Relaxed crystal structures

Ti2Ni4P3 (P-3m1), relaxed in r2SCAN+rVV10:
{"group": "P-3m1", "cell": {"a": 3.757, "c": 9.137}, "sites": [["Ti", "2d", "1/3", "2/3", 0.1306], ["Ni", "2c", 0, 0, 0.2769], ["Ni", "2d", "1/3", "2/3", 0.4258], ["P", "1a", 0, 0, 0], ["P", "2d", "1/3", "2/3", 0.6727]]}

Ti2Ni4P3 (P-62m), relaxed in r2SCAN+rVV10:
{"group": "P-62m", "cell": {"a": 11.875, "c": 3.529}, "sites": [["Ti", "2c", "1/3", "2/3", 0], ["Ti", "3g", 0.8244, 0, 0.5], ["Ti", "3f", 0.4481, 0, 0], ["Ni", "1a", 0, 0, 0], ["Ni", "3g", 0.278, 0, 0.5], ["Ni", "6k", 0.6477, 0.1269, 0.5], ["Ni", "6j", 0.3702, 0.1783, 0], ["P", "3f", 0.1743, 0, 0], ["P", "3f", 0.6507, 0, 0], ["P", "6k", 0.4884, 0.1706, 0.5]]}

Ti2Ni4P3 (Pnma), relaxed in r2SCAN+rVV10:
{"group": "Pnma", "cell": {"a": 11.899, "b": 3.512, "c": 10.263}, "sites": [["Ti", "4c", 0.2136, 0.25, 0.589], ["Ti", "4c", 0.0118, 0.75, 0.21], ["Ni", "4c", 0.175, 0.25, 0.2838], ["Ni", "4c", 0.2029, 0.25, 0.882], ["Ni", "4c", 0.0136, 0.75, 0.5885], ["Ni", "4c", 0.0696, 0.75, 0.9638], ["P", "4c", 0.1212, 0.25, 0.0798], ["P", "4c", 0.1158, 0.75, 0.4128], ["P", "4c", 0.1375, 0.75, 0.7552]]}

Ti2Ni4P3 (Amm2), relaxed in r2SCAN+rVV10:
{"group": "Amm2", "cell": {"a": 3.538, "b": 10.155, "c": 5.906}, "sites": [["Ti", "4e", 0.5, 0.2924, 0.7075], ["Ni", "2b", 0.5, 0, 0.5961], ["Ni", "2a", 0, 0, 0.2479], ["Ni", "4d", 0, 0.125, 0.8733], ["P", "4d", 0, 0.3385, 0.0007], ["P", "2b", 0.5, 0, -0.0149]]}

Ti2Ni4P3 (Pnma), relaxed in r2SCAN+rVV10:
{"group": "Pnma", "cell": {"a": 17.535, "b": 3.547, "c": 6.81}, "sites": [["Ni", "4c", 0.0095, 0.25, 0.662], ["Ti", "4c", 0.3472, 0.25, 0.6732], ["Ti", "4c", 0.6724, 0.25, 0.6841], ["Ni", "4c", 0.0457, 0.25, 0.0612], ["Ni", "4c", 0.3834, 0.25, 0.0588], ["Ni", "4c", 0.7154, 0.25, 0.0677], ["P", "4c", 0.2547, 0.25, 0.1168], ["P", "4c", 0.5826, 0.25, 0.1212], ["P", "4c", 0.9243, 0.25, 0.135]]}

Ti2Ni4P3 (Pnma), relaxed in r2SCAN+rVV10:
{"group": "Pnma", "cell": {"a": 17.637, "b": 3.516, "c": 6.91}, "sites": [["Ti", "4c", 0.137, 0.25, 0.3768], ["Ti", "4c", 0.1125, 0.25, 0.8699], ["Ni", "4c", 0.2059, 0.75, 0.0639], ["Ni", "4c", 0.2063, 0.75, 0.6827], ["Ni", "4c", 0.0068, 0.75, 0.3758], ["Ni", "4c", -0.0038, 0.75, 0.873], ["P", "4c", 0.0828, 0.75, 0.1228], ["P", "4c", 0.0814, 0.75, 0.6252], ["P", "4c", 0.2499, 0.75, 0.3736]]}

Ti2Ni4P3 (Pm), relaxed in r2SCAN+rVV10:
{"group": "Pm", "cell": {"a": 9.042, "b": 10.575, "c": 9.054, "beta": 120.09}, "sites": [["Ti", "1a", 0.3333, 0, 0.6667], ["Ti", "2c", 0.3334, 0.3346, 0.6695], ["Ti", "1b", 0.6761, 0.5, 0.3404], ["Ti", "2c", 0.6669, 0.1668, 0.3301], ["Ni", "1b", 0.2276, 0.5, 0.0924], ["Ti", "2c", 0.2301, 0.1643, 0.1006], ["Ti", "1b", 0.9016, 0.5, 0.1267], ["Ti", "2c", 0.8989, 0.1685, 0.1247], ["Ti", "1b", 0.8745, 0.5, 0.7717], ["Ti", "2c", 0.8725, 0.1685, 0.7706], ["Ni", "1a", 0.1638, 0, 0.2861], ["Ni", "2c", 0.1676, 0.3336, 0.2855], ["Ni", "1a", 0.712, 0, 0.8757], ["Ni", "2c", 0.7102, 0.3338, 0.8738], ["Ni", "1a", 0.1225, 0, 0.833], ["Ni", "2c", 0.1236, 0.3335, 0.8359], ["Ni", "1a", 0.435, 0, 0.0578], ["Ni", "2c", 0.4354, 0.3354, 0.0635], ["Ni", "1a", 0.9391, 0, 0.372], ["Ni", "2c", 0.9434, 0.3338, 0.3745], ["Ni", "1a", 0.6256, 0, 0.5643], ["Ni", "2c", 0.625, 0.3347, 0.563], ["Ni", "1b", 0.3924, 0.5, 0.437], ["Ni", "2c", 0.3872, 0.1678, 0.4433], ["Ni", "1b", 0.5541, 0.5, 0.9449], ["Ni", "2c", 0.5567, 0.167, 0.9441], ["Ni", "1b", 0.0612, 0.5, 0.6151], ["Ni", "2c", 0.0547, 0.1659, 0.6093], ["P", "1a", -0.001, 0, -0.0022], ["P", "2c", 0.0028, 0.3365, 0.0004], ["P", "1a", 0.4269, 0, 0.2984], ["P", "2c", 0.4226, 0.3352, 0.2959], ["P", "1a", 0.701, 0, 0.1248], ["P", "2c", 0.7013, 0.3345, 0.1253], ["P", "1a", 0.8731, 0, 0.5727], ["P", "2c", 0.8745, 0.3341, 0.5727], ["P", "1b", 0.1356, 0.5, 0.4229], ["P", "2c", 0.1313, 0.1672, 0.4193], ["P", "1b", 0.5752, 0.5, 0.709], ["P", "2c", 0.5785, 0.1668, 0.7097], ["P", "1b", 0.2887, 0.5, 0.8767], ["P", "2c", 0.2891, 0.1672, 0.8666]]}

Ti2Ni4P3 (Pm), relaxed in r2SCAN+rVV10:
{"group": "Pm", "cell": {"a": 9.024, "b": 3.513, "c": 17.767, "beta": 108.96}, "sites": [["Ti", "1a", 0.649, 0, 0.039], ["Ti", "1a", 0.7925, 0, 0.2398], ["Ti", "1a", 0.7951, 0, 0.5943], ["Ti", "1a", 0.0474, 0, 0.7752], ["Ti", "1a", 0.4037, 0, 0.8665], ["Ti", "1b", 0.1923, 0.5, 0.0908], ["Ti", "1b", -0.0257, 0.5, 0.5182], ["Ti", "1b", 0.3349, 0.5, 0.6123], ["Ti", "1b", 0.5752, 0.5, 0.7867], ["Ti", "1b", 0.9395, 0.5, 0.8835], ["Ni", "1a", 0.2053, 0, 0.334], ["Ni", "1a", 0.5333, 0, 0.3607], ["Ni", "1a", 0.4383, 0, 0.5068], ["Ni", "1a", 0.1857, 0, 0.9493], ["Ni", "1a", 0.9626, 0, 0.1162], ["Ni", "1a", 0.4342, 0, 0.1927], ["Ni", "1a", -0.017, 0, 0.4047], ["Ni", "1a", 0.1237, 0, 0.6368], ["Ni", "1a", 0.5808, 0, 0.67], ["Ni", "1a", 0.729, 0, 0.9043], ["Ni", "1b", 0.8534, 0.5, 0.0114], ["Ni", "1b", 0.5639, 0.5, 0.1325], ["Ni", "1b", 0.0405, 0.5, 0.2241], ["Ni", "1b", 0.3382, 0.5, 0.2687], ["Ni", "1b", 0.7694, 0.5, 0.3638], ["Ni", "1b", 0.2056, 0.5, 0.4453], ["Ni", "1b", 0.6378, 0.5, 0.4755], ["Ni", "1b", 0.7985, 0.5, 0.7142], ["Ni", "1b", 0.2508, 0.5, 0.7486], ["Ni", "1b", 0.4019, 0.5, 0.9859], ["P", "1a", -0.0116, 0, -0.0051], ["P", "1a", 0.3965, 0, 0.0643], ["P", "1b", 0.809, 0.5, 0.1313], ["P", "1a", 0.1932, 0, 0.2054], ["P", "1b", 0.5747, 0.5, 0.2573], ["P", "1b", -0.005, 0.5, 0.3341], ["P", "1b", 0.3938, 0.5, 0.3978], ["P", "1a", 0.7758, 0, 0.4493], ["P", "1a", 0.1834, 0, 0.5209], ["P", "1b", 0.5881, 0.5, 0.5914], ["P", "1b", -0.0031, 0.5, 0.6636], ["P", "1a", 0.3781, 0, 0.7206], ["P", "1a", 0.782, 0, 0.7886], ["P", "1b", 0.2033, 0.5, 0.8695], ["P", "1b", 0.6006, 0.5, 0.9314]]}

Ti2Ni4P3 (Pm), relaxed in r2SCAN+rVV10:
{"group": "Pm", "cell": {"a": 15.685, "b": 3.527, "c": 15.656, "beta": 120.17}, "sites": [["Ti", "1a", 0, 0, 0.3333], ["Ti", "1a", 0.6674, 0, 0.6667], ["Ti", "1a", 0.3314, 0, 0.0009], ["Ti", "1b", 0.3359, 0.5, 0.3316], ["Ti", "1b", 0.0011, 0.5, 0.6683], ["Ti", "1b", 0.6688, 0.5, 0.0001], ["Ni", "1b", 0.1236, 0.5, 0.1092], ["Ti", "1b", 0.7866, 0.5, 0.4439], ["Ti", "1b", 0.4536, 0.5, 0.7757], ["Ti", "1b", 0.5569, 0.5, 0.341], ["Ti", "1b", 0.2244, 0.5, 0.674], ["Ti", "1b", 0.8956, 0.5, 0.0103], ["Ti", "1b", 0.3244, 0.5, 0.5449], ["Ti", "1b", 0.9948, 0.5, 0.8849], ["Ti", "1b", 0.6584, 0.5, 0.2135], ["Ni", "1a", 0.0177, 0, 0.1519], ["Ni", "1a", 0.6814, 0, 0.4838], ["Ni", "1a", 0.3484, 0, 0.8163], ["Ni", "1a", 0.183, 0, 0.5269], ["Ni", "1a", 0.8507, 0, 0.8624], ["Ni", "1a", 0.5159, 0, 0.1953], ["Ni", "1a", 0.8038, 0, 0.319], ["Ni", "1a", 0.471, 0, 0.651], ["Ni", "1a", 0.1375, 0, 0.9863], ["Ni", "1a", 0.269, 0, 0.1662], ["Ni", "1a", 0.9371, 0, 0.4983], ["Ni", "1a", 0.6049, 0, 0.8314], ["Ni", "1a", 0.5024, 0, 0.4371], ["Ni", "1a", 0.1697, 0, 0.7708], ["Ni", "1a", 0.8384, 0, 0.106], ["Ni", "1a", 0.2268, 0, 0.3918], ["Ni", "1a", 0.8983, 0, 0.7325], ["Ni", "1a", 0.5628, 0, 0.0629], ["Ni", "1b", 0.1153, 0.5, 0.2738], ["Ni", "1b", 0.7787, 0.5, 0.6115], ["Ni", "1b", 0.4446, 0.5, 0.9431], ["Ni", "1b", 0.0568, 0.5, 0.5001], ["Ni", "1b", 0.7245, 0.5, 0.8347], ["Ni", "1b", 0.388, 0.5, 0.1642], ["Ni", "1b", 0.8341, 0.5, 0.2221], ["Ni", "1b", 0.5003, 0.5, 0.5544], ["Ni", "1b", 0.1693, 0.5, 0.8907], ["P", "1a", 0.0044, 0, 0.0031], ["P", "1a", 0.6673, 0, 0.3328], ["P", "1a", 0.3342, 0, 0.6649], ["P", "1a", 0.1808, 0, 0.2349], ["P", "1a", 0.8525, 0, 0.5761], ["P", "1a", 0.5189, 0, 0.9076], ["P", "1a", 0.4253, 0, 0.2741], ["P", "1a", 0.0927, 0, 0.6081], ["P", "1a", 0.7614, 0, 0.9428], ["P", "1a", 0.3901, 0, 0.4792], ["P", "1a", 0.0606, 0, 0.8172], ["P", "1a", 0.7255, 0, 0.1483], ["P", "1b", 0.9492, 0.5, 0.185], ["P", "1b", 0.6153, 0.5, 0.5174], ["P", "1b", 0.2817, 0.5, 0.8505], ["P", "1b", 0.1474, 0.5, 0.4262], ["P", "1b", 0.8176, 0.5, 0.7644], ["P", "1b", 0.4819, 0.5, 0.0951], ["P", "1b", 0.9041, 0.5, 0.3856], ["P", "1b", 0.5718, 0.5, 0.7186], ["P", "1b", 0.2332, 0.5, 0.054]]}

Ti2Ni4P3 (P21/m), relaxed in r2SCAN+rVV10:
{"group": "P2_1/m", "cell": {"a": 8.981, "b": 3.516, "c": 6.911, "beta": 100.98}, "sites": [["Ti", "2e", 0.225, 0.25, 0.6859], ["Ti", "2e", 0.2745, 0.25, 0.1918], ["Ni", "2e", 0.5872, 0.25, 0.4611], ["Ni", "2e", 0.5882, 0.25, 0.0807], ["Ni", "2e", 0.9865, 0.25, 0.8723], ["Ni", "2e", 0.0077, 0.25, 0.3751], ["P", "2e", 0.834, 0.25, 0.5817], ["P", "2e", 0.5003, 0.25, 0.7505], ["P", "2e", 0.8376, 0.25, 0.085]]}

Ti2Ni4P3 (Pm), relaxed in r2SCAN+rVV10:
{"group": "Pm", "cell": {"a": 27.123, "b": 3.526, "c": 9.054, "beta": 120.18}, "sites": [["Ti", "1a", 0.1111, 0, 0.6667], ["Ti", "1a", 0.4444, 0, 0.6558], ["Ti", "1a", 0.7785, 0, 0.6591], ["Ti", "1b", 0.2228, 0.5, 0.3218], ["Ti", "1b", 0.5558, 0.5, 0.3229], ["Ti", "1b", 0.8908, 0.5, 0.3285], ["Ni", "1b", 0.078, 0.5, 0.0899], ["Ti", "1b", 0.4093, 0.5, 0.0894], ["Ti", "1b", 0.7444, 0.5, 0.0945], ["Ti", "1b", 0.2988, 0.5, 0.1145], ["Ti", "1b", 0.6334, 0.5, 0.1183], ["Ti", "1b", 0.9692, 0.5, 0.1199], ["Ti", "1b", 0.2892, 0.5, 0.7573], ["Ti", "1b", 0.6248, 0.5, 0.7615], ["Ti", "1b", 0.9602, 0.5, 0.7694], ["Ni", "1a", 0.0568, 0, 0.2809], ["Ni", "1a", 0.3876, 0, 0.2754], ["Ni", "1a", 0.7226, 0, 0.2796], ["Ni", "1a", 0.236, 0, 0.8633], ["Ni", "1a", 0.5713, 0, 0.8671], ["Ni", "1a", 0.9048, 0, 0.8683], ["Ni", "1a", 0.0415, 0, 0.8301], ["Ni", "1a", 0.3733, 0, 0.8221], ["Ni", "1a", 0.7088, 0, 0.8275], ["Ni", "1a", 0.1452, 0, 0.0574], ["Ni", "1a", 0.4779, 0, 0.0482], ["Ni", "1a", 0.8132, 0, 0.054], ["Ni", "1a", 0.3128, 0, 0.3626], ["Ni", "1a", 0.6474, 0, 0.3654], ["Ni", "1a", 0.9819, 0, 0.3684], ["Ni", "1a", 0.2062, 0, 0.5496], ["Ni", "1a", 0.542, 0, 0.5551], ["Ni", "1a", 0.8775, 0, 0.5603], ["Ni", "1b", 0.1298, 0.5, 0.4269], ["Ni", "1b", 0.4625, 0.5, 0.433], ["Ni", "1b", 0.7974, 0.5, 0.4381], ["Ni", "1b", 0.1844, 0.5, 0.9356], ["Ni", "1b", 0.5186, 0.5, 0.933], ["Ni", "1b", 0.8537, 0.5, 0.9392], ["Ni", "1b", 0.0203, 0.5, 0.6072], ["Ni", "1b", 0.3512, 0.5, 0.5992], ["Ni", "1b", 0.6862, 0.5, 0.6033], ["P", "1a", 0.0028, 0, -0.0035], ["P", "1a", 0.3325, 0, -0.0132], ["P", "1a", 0.6676, 0, -0.0084], ["P", "1a", 0.1386, 0, 0.2826], ["P", "1a", 0.4752, 0, 0.2881], ["P", "1a", 0.8104, 0, 0.2933], ["P", "1a", 0.2329, 0, 0.1141], ["P", "1a", 0.5671, 0, 0.1165], ["P", "1a", 0.9022, 0, 0.1192], ["P", "1a", 0.2895, 0, 0.56], ["P", "1a", 0.625, 0, 0.5646], ["P", "1a", 0.9599, 0, 0.5683], ["P", "1b", 0.0452, 0.5, 0.4167], ["P", "1b", 0.3769, 0.5, 0.4093], ["P", "1b", 0.7116, 0.5, 0.413], ["P", "1b", 0.1907, 0.5, 0.6987], ["P", "1b", 0.5265, 0.5, 0.7003], ["P", "1b", 0.8611, 0.5, 0.705], ["P", "1b", 0.096, 0.5, 0.8695], ["P", "1b", 0.4294, 0.5, 0.8562], ["P", "1b", 0.7643, 0.5, 0.8605]]}

Ti2Ni4P3 (Pm), relaxed in r2SCAN+rVV10:
{"group": "Pm", "cell": {"a": 9.054, "b": 3.533, "c": 10.198, "beta": 100.64}, "sites": [["Ti", "1a", 0.472, 0, 0.371], ["Ti", "1a", 0.7938, 0, 0.6404], ["Ti", "1a", 0.4912, 0, 0.7997], ["Ti", "1a", 0.1588, 0, 0.8314], ["Ti", "1b", 0.8936, 0.5, 0.1601], ["Ti", "1b", 0.208, 0.5, 0.4147], ["Ni", "1a", 0.404, 0, 0.0737], ["Ni", "1a", 0.7732, 0, 0.9379], ["Ni", "1a", 0.1662, 0, 0.2093], ["Ni", "1a", 0.7616, 0, 0.3289], ["Ni", "1a", 0.1023, 0, 0.5716], ["Ni", "1b", 0.1715, 0.5, 0.0351], ["Ni", "1b", 0.5802, 0.5, 0.2223], ["Ni", "1b", 0.9189, 0.5, 0.4622], ["Ni", "1b", 0.5282, 0.5, 0.5914], ["Ni", "1b", 0.2805, 0.5, 0.6796], ["Ni", "1b", 0.9342, 0.5, 0.8593], ["Ni", "1b", 0.596, 0.5, 0.984], ["P", "1a", 0.0123, 0, 0.0077], ["P", "1a", 0.663, 0, 0.1155], ["P", "1b", 0.3344, 0.5, 0.2204], ["P", "1a", 0.0069, 0, 0.3496], ["P", "1b", 0.6755, 0.5, 0.4417], ["P", "1a", 0.3555, 0, 0.569], ["P", "1b", 0.0228, 0.5, 0.6744], ["P", "1b", 0.689, 0.5, 0.7913], ["P", "1b", 0.3508, 0.5, 0.9068]]}

Ti2Ni4P3 (P21/m), relaxed in r2SCAN+rVV10:
{"group": "P2_1/m", "cell": {"a": 9.022, "b": 3.534, "c": 13.598, "beta": 100.89}, "sites": [["Ti", "2e", 0.0302, 0.25, 0.2834], ["Ti", "2e", 0.1111, 0.25, 0.0725], ["Ti", "2e", 0.3774, 0.25, 0.952], ["Ti", "2e", 0.7179, 0.25, 0.4023], ["Ni", "2e", 0.014, 0.25, 0.5677], ["Ni", "2e", 0.081, 0.25, 0.8634], ["Ni", "2e", 0.3551, 0.25, 0.2581], ["Ni", "2e", 0.4096, 0.25, 0.461], ["Ni", "2e", 0.4232, 0.25, 0.7527], ["Ni", "2e", 0.6612, 0.25, 0.8984], ["Ni", "2e", 0.7441, 0.25, 0.1916], ["Ni", "2e", 0.7629, 0.25, 0.6258], ["P", "2e", 0.1595, 0.25, 0.457], ["P", "2e", 0.1722, 0.25, 0.7126], ["P", "2e", 0.4922, 0.25, 0.1364], ["P", "2e", 0.5177, 0.25, 0.6208], ["P", "2e", 0.8269, 0.25, 0.0451], ["P", "2e", 0.8292, 0.25, 0.7931]]}
